Relaxed structures: F-43m BAs(110) on P-3m1 Mg3Sb2(10-11)

5 cells of BAs(110) on 2 of Mg3Sb2(10-11), with [001] along [1-210]; the film is strained by −2.8% and −4.6% in the plane and +1.6% along its normal. The learned potential PET-MAD placed the film on the substrate, for up to three pairs of terminations. DFT then relaxed up to 6 Å on each side of the interface, with the rest of the substrate held and the rest of the film rigid, and the same atoms of each slab alone.

The interface (70 As, 70 B, 42 Mg and 28 Sb atoms), relaxed in r2SCAN+rVV10:
210
Lattice="4.5591 0 0 0 16.4286 0 0 0 60.48" pbc="T T F"
Mg 4.556 1.534 6.696
Mg 2.276 9.749 6.696
Sb 2.276 3.074 7.065
Sb 4.556 11.288 7.065
Sb 2.277 7.112 7.707
Sb 4.556 15.327 7.707
Mg 4.558 5.121 7.75
Mg 2.279 13.335 7.75
Mg 2.276 0.375 8.545
Mg 4.555 8.589 8.545
Mg 2.282 3.335 9.896
Mg 0.002 11.549 9.896
Sb 4.558 4.881 10.623
Sb 2.278 13.095 10.623
Mg 2.284 6.996 10.83
Mg 0.004 15.21 10.83
Sb 2.28 0.794 11.328
Sb 0 9.008 11.328
Mg 0 2.308 11.999
Mg 2.28 10.523 11.999
Mg 0 5.255 13.386
Mg 2.28 13.469 13.386
Sb 2.28 6.769 14.056
Sb 0 14.983 14.056
Mg 2.28 0.623 14.424
Mg 0 8.838 14.424
Sb 0 2.692 14.791
Sb 2.28 10.906 14.791
Mg 2.28 4.206 15.461
Mg 0 12.42 15.461
Mg 2.28 7.153 16.848
Mg 0 15.367 16.848
Sb 2.28 0.453 17.519
Sb 0 8.667 17.519
Mg 0 2.521 17.886
Mg 2.28 10.735 17.886
Sb 2.28 4.589 18.253
Sb 0 12.804 18.253
Mg 0 6.104 18.924
Mg 2.28 14.318 18.924
Mg 2.28 0.836 20.31
Mg 0 9.05 20.31
Sb 0 2.35 20.981
Sb 2.28 10.565 20.981
Mg 2.28 4.419 21.348
Mg 0 12.633 21.348
Sb 0 6.487 21.715
Sb 2.28 14.701 21.715
Mg 2.28 8.002 22.386
Mg 0 16.216 22.386
Mg 0 2.734 23.772
Mg 2.28 10.948 23.772
Sb 4.551 12.397 24.426
Sb 2.286 4.234 24.494
Mg 2.245 14.448 24.764
Mg 0.012 6.295 24.896
Sb 0.036 0.225 25.149
Sb 2.272 8.413 25.163
Mg 2.329 1.673 25.828
Mg 4.548 9.84 25.887
Mg 4.388 12.983 27.123
Mg 2.321 4.696 27.264
Sb 2.12 14.451 27.646
Sb 4.541 6.278 27.844
Mg 4.275 16.362 28.113
Mg 2.16 8.175 28.312
Sb 1.776 1.91 28.73
Sb 4.452 10.261 28.782
Mg 2.088 11.925 28.839
Mg 0.614 4.334 29.682
As 2.699 8.437 31.064
As 2.649 15.016 31.082
As 2.914 1.901 31.16
As 2.675 5.126 31.211
B 3.897 10.095 31.2
As 2.732 11.758 31.271
B 3.934 3.565 31.373
B 3.768 0.17 31.525
B 3.684 6.798 31.558
B 3.697 13.431 31.665
B 1.687 8.425 32.945
As 0.51 10.063 32.906
As 0.539 0.212 33.009
B 1.696 1.857 32.956
As 0.517 3.507 33.005
B 1.671 5.158 33.045
As 0.507 6.794 33.01
B 1.659 11.716 33.028
As 0.541 13.381 33.05
B 1.712 15.005 33.031
B 3.981 0.225 34.744
As 2.819 1.865 34.696
B 3.984 3.502 34.739
As 2.812 5.149 34.726
B 3.96 6.802 34.745
As 2.794 8.438 34.691
B 3.978 10.068 34.687
As 2.806 11.708 34.717
As 2.819 15.014 34.731
B 3.959 13.362 34.757
As 0.536 0.221 36.438
B 1.7 1.863 36.439
As 0.536 3.507 36.438
B 1.7 5.149 36.439
As 0.536 6.792 36.438
B 1.7 8.435 36.439
As 0.536 10.078 36.438
B 1.7 11.72 36.439
As 0.536 13.364 36.438
B 1.7 15.006 36.439
B 3.979 0.22 38.156
As 2.816 1.864 38.155
B 3.979 3.506 38.156
As 2.816 5.149 38.155
B 3.979 6.792 38.156
As 2.816 8.435 38.155
B 3.979 10.078 38.156
As 2.816 11.721 38.155
B 3.979 13.363 38.156
As 2.816 15.007 38.155
As 0.536 0.221 39.872
B 1.7 1.863 39.872
As 0.536 3.507 39.872
B 1.7 5.149 39.872
As 0.536 6.792 39.872
B 1.7 8.435 39.872
As 0.536 10.078 39.872
B 1.7 11.72 39.872
As 0.536 13.364 39.872
B 1.7 15.006 39.872
B 3.979 0.22 41.589
As 2.816 1.864 41.588
B 3.979 3.506 41.589
As 2.816 5.149 41.588
B 3.979 6.792 41.589
As 2.816 8.435 41.588
B 3.979 10.078 41.589
As 2.816 11.721 41.588
B 3.979 13.363 41.589
As 2.816 15.007 41.588
As 0.536 0.221 43.305
B 1.7 1.863 43.306
As 0.536 3.507 43.305
B 1.7 5.149 43.306
As 0.536 6.792 43.305
B 1.7 8.435 43.306
As 0.536 10.078 43.305
B 1.7 11.72 43.306
As 0.536 13.364 43.305
B 1.7 15.006 43.306
B 3.979 0.22 45.023
As 2.816 1.864 45.022
B 3.979 3.506 45.023
As 2.816 5.149 45.022
B 3.979 6.792 45.023
As 2.816 8.435 45.022
B 3.979 10.078 45.023
As 2.816 11.721 45.022
B 3.979 13.363 45.023
As 2.816 15.007 45.022
As 0.536 0.221 46.738
B 1.7 1.863 46.739
As 0.536 3.507 46.738
B 1.7 5.149 46.739
As 0.536 6.792 46.738
B 1.7 8.435 46.739
As 0.536 10.078 46.738
B 1.7 11.72 46.739
As 0.536 13.364 46.738
B 1.7 15.006 46.739
B 3.979 0.22 48.456
As 2.816 1.864 48.455
B 3.979 3.506 48.456
As 2.816 5.149 48.455
B 3.979 6.792 48.456
As 2.816 8.435 48.455
B 3.979 10.078 48.456
As 2.816 11.721 48.455
B 3.979 13.363 48.456
As 2.816 15.007 48.455
B 1.699 1.863 50.149
B 1.699 5.149 50.149
B 1.699 8.435 50.149
B 1.699 11.721 50.149
B 1.699 15.006 50.149
As 0.532 0.222 50.179
As 0.532 3.508 50.179
As 0.532 6.793 50.179
As 0.532 10.079 50.179
As 0.532 13.365 50.179
B 3.973 0.219 51.918
As 2.81 1.863 51.88
B 3.973 3.505 51.918
As 2.81 5.149 51.88
B 3.973 6.791 51.918
As 2.81 8.434 51.88
B 3.973 10.076 51.918
As 2.81 11.72 51.88
B 3.973 13.362 51.918
As 2.81 15.006 51.88
B 1.393 1.861 53.263
B 1.393 5.147 53.263
B 1.393 8.433 53.263
B 1.393 11.718 53.263
B 1.393 15.004 53.263
As 0.401 0.218 53.835
As 0.401 3.504 53.835
As 0.401 6.79 53.835
As 0.401 10.075 53.835
As 0.401 13.361 53.835

The strained slab of F-43m BAs(110) alone (70 As and 70 B atoms), relaxed in r2SCAN+rVV10:
140
Lattice="4.5591 0 0 0 16.4286 0 0 0 35.84" pbc="T T F"
As 2.649 1.841 6.515
As 2.649 5.127 6.515
As 2.65 8.412 6.515
As 2.649 11.698 6.515
As 2.649 14.984 6.515
B 3.645 0.198 7.093
B 3.645 3.484 7.093
B 3.645 6.769 7.093
B 3.645 10.056 7.094
B 3.645 13.341 7.093
B 1.681 5.127 8.45
B 1.681 14.985 8.45
As 0.515 0.199 8.481
B 1.681 1.842 8.45
As 0.515 3.485 8.481
As 0.515 6.77 8.481
B 1.681 8.413 8.45
As 0.515 10.056 8.481
B 1.681 11.699 8.45
As 0.515 13.342 8.481
B 3.96 0.2 10.214
As 2.796 1.843 10.18
B 3.96 3.486 10.214
As 2.796 5.128 10.18
B 3.96 6.771 10.214
As 2.796 8.414 10.18
B 3.96 10.057 10.214
As 2.796 11.7 10.18
B 3.96 13.342 10.214
As 2.796 14.985 10.18
As 0.524 0.201 11.91
B 1.687 1.843 11.911
As 0.524 3.486 11.91
B 1.687 5.129 11.911
As 0.524 6.772 11.91
B 1.687 8.414 11.911
As 0.524 10.058 11.91
B 1.687 11.7 11.911
As 0.524 13.343 11.91
B 1.687 14.986 11.911
B 3.967 0.2 13.628
As 2.804 1.843 13.627
B 3.967 3.486 13.628
As 2.804 5.129 13.627
B 3.967 6.771 13.628
As 2.804 8.415 13.627
B 3.967 10.057 13.628
As 2.804 11.701 13.627
B 3.967 13.343 13.628
As 2.804 14.986 13.627
As 0.524 0.201 15.344
B 1.687 1.843 15.345
As 0.524 3.486 15.344
B 1.687 5.129 15.345
As 0.524 6.772 15.344
B 1.687 8.414 15.345
As 0.524 10.058 15.344
B 1.687 11.7 15.345
As 0.524 13.343 15.344
B 1.687 14.986 15.345
B 3.967 0.2 17.061
As 2.804 1.843 17.061
B 3.967 3.486 17.061
As 2.804 5.129 17.061
B 3.967 6.771 17.061
As 2.804 8.415 17.061
B 3.967 10.057 17.061
As 2.804 11.701 17.061
B 3.967 13.343 17.061
As 2.804 14.986 17.061
As 0.524 0.201 18.777
B 1.687 1.843 18.778
As 0.524 3.486 18.777
B 1.687 5.129 18.778
As 0.524 6.772 18.777
B 1.687 8.414 18.778
As 0.524 10.058 18.777
B 1.687 11.7 18.778
As 0.524 13.343 18.777
B 1.687 14.986 18.778
B 3.967 0.2 20.495
As 2.804 1.843 20.494
B 3.967 3.486 20.495
As 2.804 5.129 20.494
B 3.967 6.771 20.495
As 2.804 8.415 20.494
B 3.967 10.057 20.495
As 2.804 11.701 20.494
B 3.967 13.343 20.495
As 2.804 14.986 20.494
As 0.524 0.201 22.211
B 1.687 1.843 22.212
As 0.524 3.486 22.211
B 1.687 5.129 22.212
As 0.524 6.772 22.211
B 1.687 8.414 22.212
As 0.524 10.058 22.211
B 1.687 11.7 22.212
As 0.524 13.343 22.211
B 1.687 14.986 22.212
B 3.967 0.2 23.928
As 2.804 1.843 23.927
B 3.967 3.486 23.928
As 2.804 5.129 23.927
B 3.967 6.771 23.928
As 2.804 8.415 23.927
B 3.967 10.057 23.928
As 2.804 11.701 23.927
B 3.967 13.343 23.928
As 2.804 14.986 23.927
B 1.686 1.843 25.621
B 1.686 5.129 25.621
B 1.686 8.415 25.621
B 1.686 11.7 25.621
B 1.686 14.986 25.621
As 0.52 0.202 25.651
As 0.52 3.487 25.651
As 0.52 6.773 25.651
As 0.52 10.059 25.651
As 0.52 13.345 25.651
B 3.96 0.199 27.391
As 2.798 1.842 27.352
B 3.96 3.485 27.391
As 2.798 5.128 27.352
B 3.96 6.77 27.391
As 2.798 8.414 27.352
B 3.96 10.056 27.391
As 2.798 11.7 27.352
B 3.96 13.342 27.391
As 2.798 14.985 27.352
B 1.381 1.841 28.736
B 1.381 5.127 28.736
B 1.381 8.412 28.736
B 1.381 11.698 28.736
B 1.381 14.984 28.736
As 0.389 0.198 29.307
As 0.389 3.484 29.307
As 0.389 6.769 29.307
As 0.389 10.055 29.307
As 0.389 13.341 29.307
